Relaxed structures from a DFT study of CHCHCHCHCHCH adsorbed on W(110)

They can include metastable forms and reference structures, such as a clean host or a free molecule. Learned potentials proposed many of the starting structures, and made any amorphous part.

A slab (C6H6W64), relaxed in rev-vdW-DF2 with the first 32 atoms held:
76
Lattice="10.9878 0 0 -3.6626 10.3594 0 0 0 22.5" pbc="T T F"
W 0 0 6
W 2.747 0 6
W 5.494 0 6
W 8.241 0 6
W -0.916 2.59 6
W 1.831 2.59 6
W 4.578 2.59 6
W 7.325 2.59 6
W -1.831 5.18 6
W 0.916 5.18 6
W 3.663 5.18 6
W 6.41 5.18 6
W -2.747 7.769 6
W 0 7.769 6
W 2.747 7.769 6
W 5.494 7.769 6
W 0.916 1.295 8.243
W 3.663 1.295 8.243
W 6.41 1.295 8.243
W 9.156 1.295 8.243
W 0 3.885 8.243
W 2.747 3.885 8.243
W 5.494 3.885 8.243
W 8.241 3.885 8.243
W -0.916 6.475 8.243
W 1.831 6.475 8.243
W 4.578 6.475 8.243
W 7.325 6.475 8.243
W -1.831 9.064 8.243
W 0.916 9.064 8.243
W 3.663 9.064 8.243
W 6.41 9.064 8.243
W 8.225 0.009 10.502
W 10.971 0.004 10.483
W 1.829 2.59 10.499
W 4.569 2.596 10.51
W 7.313 2.6 10.508
W 10.062 2.595 10.503
W -1.824 5.19 10.463
W 0.929 5.171 10.501
W 3.677 5.189 10.483
W 6.432 5.194 10.472
W -2.751 7.779 10.495
W -0.002 7.766 10.486
W 2.744 7.77 10.484
W 5.488 7.78 10.49
W -0.928 10.355 10.487
W 1.822 10.351 10.466
W -0.054 3.932 12.648
W -0.939 6.46 12.644
W 4.57 6.505 12.639
W 7.299 6.501 12.63
W -1.84 9.046 12.638
W 0.902 9.047 12.642
W 3.651 1.209 12.658
W 6.386 1.224 12.716
W 0.903 1.345 12.699
W 9.176 1.295 12.691
W 5.468 3.9 12.721
W 8.201 3.884 12.719
W 1.826 6.475 12.665
W 3.648 9.051 12.662
W 6.394 9.079 12.659
W 2.716 3.932 12.782
C 2.472 2.105 14.202
C 7.839 2.214 14.167
C 5.476 2.763 14.592
C 6.879 3.281 14.584
H 1.5 1.729 14.682
C 4.341 3.686 14.82
H 5.341 1.718 14.947
C 2.963 3.241 14.935
H 8.493 1.81 14.974
H 7.156 3.98 15.394
H 4.569 4.587 15.401
H 2.336 3.733 15.687

A slab (C6H6W64), relaxed in rev-vdW-DF2 with the first 32 atoms held:
76
Lattice="10.9878 0 0 -3.6626 10.3594 0 0 0 22.5" pbc="T T F"
W 0 0 6
W 2.747 0 6
W 5.494 0 6
W 8.241 0 6
W -0.916 2.59 6
W 1.831 2.59 6
W 4.578 2.59 6
W 7.325 2.59 6
W -1.831 5.18 6
W 0.916 5.18 6
W 3.663 5.18 6
W 6.41 5.18 6
W -2.747 7.769 6
W 0 7.769 6
W 2.747 7.769 6
W 5.494 7.769 6
W 0.916 1.295 8.243
W 3.663 1.295 8.243
W 6.41 1.295 8.243
W 9.156 1.295 8.243
W 0 3.885 8.243
W 2.747 3.885 8.243
W 5.494 3.885 8.243
W 8.241 3.885 8.243
W -0.916 6.475 8.243
W 1.831 6.475 8.243
W 4.578 6.475 8.243
W 7.325 6.475 8.243
W -1.831 9.064 8.243
W 0.916 9.064 8.243
W 3.663 9.064 8.243
W 6.41 9.064 8.243
W 2.762 0.012 10.472
W 5.505 0.016 10.465
W 8.251 0 10.492
W -0.912 2.577 10.478
W 1.824 2.591 10.491
W 4.574 2.599 10.492
W 7.322 2.585 10.491
W 0.912 5.185 10.5
W 3.645 5.194 10.505
W 6.396 5.179 10.477
W 9.146 5.165 10.476
W -2.741 7.768 10.499
W 0.002 7.772 10.51
W 2.753 7.787 10.472
W 5.497 7.763 10.491
W -3.644 10.348 10.505
W 3.654 1.31 12.639
W 6.398 1.279 12.64
W 8.215 3.849 12.618
W 3.679 9.061 12.639
W 0.926 1.294 12.663
W 9.162 1.297 12.661
W 0.021 3.883 12.695
W 2.793 3.854 12.658
W 5.494 3.89 12.66
W -0.982 6.381 12.674
W 4.574 6.484 12.664
W 7.316 6.493 12.693
W 0.895 9.035 12.679
W 6.365 9.098 12.657
W 1.852 6.5 12.8
W -1.815 9.094 12.798
C 0.28 5.54 14.212
C -2.2 7.291 14.209
H 0.284 4.508 14.704
H 7.811 6.954 14.7
C 1.014 7.904 14.759
C -0.22 8.777 14.756
C 1.101 6.452 14.943
C -1.618 8.373 14.939
H 1.821 8.407 15.305
H -0.017 9.706 15.302
H 1.768 6.09 15.734
H -2.184 8.882 15.729

A slab (C6H6W64), relaxed in rev-vdW-DF2 with the first 32 atoms held:
76
Lattice="10.9878 0 0 -3.6626 10.3594 0 0 0 22.5" pbc="T T F"
W 0 0 6
W 2.747 0 6
W 5.494 0 6
W 8.241 0 6
W -0.916 2.59 6
W 1.831 2.59 6
W 4.578 2.59 6
W 7.325 2.59 6
W -1.831 5.18 6
W 0.916 5.18 6
W 3.663 5.18 6
W 6.41 5.18 6
W -2.747 7.769 6
W 0 7.769 6
W 2.747 7.769 6
W 5.494 7.769 6
W 0.916 1.295 8.243
W 3.663 1.295 8.243
W 6.41 1.295 8.243
W 9.156 1.295 8.243
W 0 3.885 8.243
W 2.747 3.885 8.243
W 5.494 3.885 8.243
W 8.241 3.885 8.243
W -0.916 6.475 8.243
W 1.831 6.475 8.243
W 4.578 6.475 8.243
W 7.325 6.475 8.243
W -1.831 9.064 8.243
W 0.916 9.064 8.243
W 3.663 9.064 8.243
W 6.41 9.064 8.243
W 0.002 0.002 10.495
W 2.756 0 10.496
W 8.262 0.023 10.456
W -0.911 2.598 10.491
W 1.829 2.582 10.491
W 4.572 2.581 10.47
W 7.31 2.602 10.499
W 0.899 5.174 10.468
W 3.651 5.163 10.487
W 6.402 5.196 10.493
W 9.143 5.196 10.495
W -2.741 7.791 10.468
W 0.008 7.762 10.509
W 2.756 7.764 10.501
W 5.507 7.783 10.491
W 1.842 10.355 10.498
W 3.681 1.278 12.646
W 6.395 1.309 12.648
W 9.156 1.285 12.647
W 2.73 3.841 12.618
W -0.005 3.891 12.648
W -1.834 9.05 12.649
W 6.408 9.055 12.647
W 0.911 1.283 12.66
W 8.301 3.84 12.674
W -0.939 6.47 12.666
W 1.76 6.454 12.738
W 4.546 6.482 12.718
W 7.316 6.462 12.745
W 0.9 9.054 12.702
W 3.675 9.126 12.694
W 5.509 3.92 12.757
C 7.036 4.923 14.234
C 2.425 8.249 14.224
C 3.03 6.908 14.431
H 7.944 4.346 14.648
H 2.241 6.043 14.655
C 4.577 5.034 14.774
C 5.868 4.397 14.919
C 4.348 6.486 14.883
H 3.715 4.409 15.089
H 1.846 8.662 15.075
H 4.977 7.11 15.519
H 5.971 3.548 15.601

A slab (C6H6W64), relaxed in rev-vdW-DF2 with the first 32 atoms held:
76
Lattice="10.9878 0 0 -3.6626 10.3594 0 0 0 22.5" pbc="T T F"
W 0 0 6
W 2.747 0 6
W 5.494 0 6
W 8.241 0 6
W -0.916 2.59 6
W 1.831 2.59 6
W 4.578 2.59 6
W 7.325 2.59 6
W -1.831 5.18 6
W 0.916 5.18 6
W 3.663 5.18 6
W 6.41 5.18 6
W -2.747 7.769 6
W 0 7.769 6
W 2.747 7.769 6
W 5.494 7.769 6
W 0.916 1.295 8.243
W 3.663 1.295 8.243
W 6.41 1.295 8.243
W 9.156 1.295 8.243
W 0 3.885 8.243
W 2.747 3.885 8.243
W 5.494 3.885 8.243
W 8.241 3.885 8.243
W -0.916 6.475 8.243
W 1.831 6.475 8.243
W 4.578 6.475 8.243
W 7.325 6.475 8.243
W -1.831 9.064 8.243
W 0.916 9.064 8.243
W 3.663 9.064 8.243
W 6.41 9.064 8.243
W 2.736 0.013 10.485
W 5.487 0.003 10.495
W 10.975 0.004 10.505
W 1.815 2.596 10.496
W 4.57 2.585 10.489
W 7.326 2.562 10.479
W 10.056 2.587 10.479
W -1.833 5.188 10.51
W 0.914 5.2 10.463
W 3.661 5.18 10.484
W 6.399 5.162 10.472
W -2.738 7.766 10.509
W -0.004 7.788 10.485
W 2.745 7.768 10.487
W 5.506 7.76 10.504
W 4.559 10.344 10.459
W 5.451 3.894 12.636
W 1.846 6.488 12.634
W 0.926 9.081 12.639
W 3.663 9.089 12.648
W 6.347 9.109 12.642
W 0.961 1.258 12.691
W 3.651 1.296 12.66
W 6.417 1.324 12.652
W 9.151 1.351 12.739
W 0.012 3.868 12.697
W 2.74 3.9 12.652
W 8.195 3.943 12.673
W -0.848 6.516 12.722
W 4.582 6.479 12.672
W -1.87 9.046 12.709
W 7.248 6.462 12.802
C -0.567 2.233 14.228
C -2.18 7.399 14.221
C -1.254 4.698 14.47
H 0.23 1.548 14.692
C 8.251 5.013 14.702
H -2.187 8.418 14.731
C -0.421 3.54 14.845
H -0.701 5.634 14.78
C 7.977 6.447 14.917
H 7.688 4.346 15.367
H 0.371 3.699 15.585
H 7.322 6.742 15.741

A slab (C6H6W64), relaxed in rev-vdW-DF2 with the first 32 atoms held:
76
Lattice="10.9878 0 0 -3.6626 10.3594 0 0 0 22.5" pbc="T T F"
W 0 0 6
W 2.747 0 6
W 5.494 0 6
W 8.241 0 6
W -0.916 2.59 6
W 1.831 2.59 6
W 4.578 2.59 6
W 7.325 2.59 6
W -1.831 5.18 6
W 0.916 5.18 6
W 3.663 5.18 6
W 6.41 5.18 6
W -2.747 7.769 6
W 0 7.769 6
W 2.747 7.769 6
W 5.494 7.769 6
W 0.916 1.295 8.243
W 3.663 1.295 8.243
W 6.41 1.295 8.243
W 9.156 1.295 8.243
W 0 3.885 8.243
W 2.747 3.885 8.243
W 5.494 3.885 8.243
W 8.241 3.885 8.243
W -0.916 6.475 8.243
W 1.831 6.475 8.243
W 4.578 6.475 8.243
W 7.325 6.475 8.243
W -1.831 9.064 8.243
W 0.916 9.064 8.243
W 3.663 9.064 8.243
W 6.41 9.064 8.243
W 2.748 0.003 10.525
W 5.48 0.022 10.492
W -0.911 2.582 10.496
W 1.841 2.58 10.494
W 4.569 2.602 10.488
W 7.319 2.583 10.493
W 0.902 5.184 10.487
W 3.665 5.194 10.461
W 6.408 5.184 10.489
W 9.134 5.163 10.461
W -2.743 7.761 10.502
W -0.012 7.77 10.49
W 2.733 7.783 10.492
W 5.487 7.766 10.49
W 7.311 10.343 10.465
W 4.573 10.357 10.49
W 6.428 1.298 12.648
W -0.078 3.913 12.636
W 5.504 3.896 12.641
W 1.89 6.415 12.645
W 4.574 6.474 12.647
W 0.882 1.298 12.717
W 9.154 1.308 12.667
W 2.741 3.9 12.655
W 8.225 3.907 12.652
W -0.923 6.481 12.72
W 7.329 6.502 12.664
W 0.909 9.001 12.731
W -1.877 9.129 12.7
W 3.672 9.076 12.658
W 6.404 9.093 12.653
W 3.713 1.345 12.785
C 2.14 2.212 14.202
C 0.437 7.222 14.198
H 1.919 3.31 14.496
H 1.256 6.527 14.62
C -0.368 9.553 14.616
H -1.485 9.338 14.762
C 0.561 8.475 14.889
C 3.778 0.494 15.099
C 3.197 1.762 15.069
H 3.732 2.532 15.637
H 1.359 8.627 15.624
H 4.711 0.43 15.667
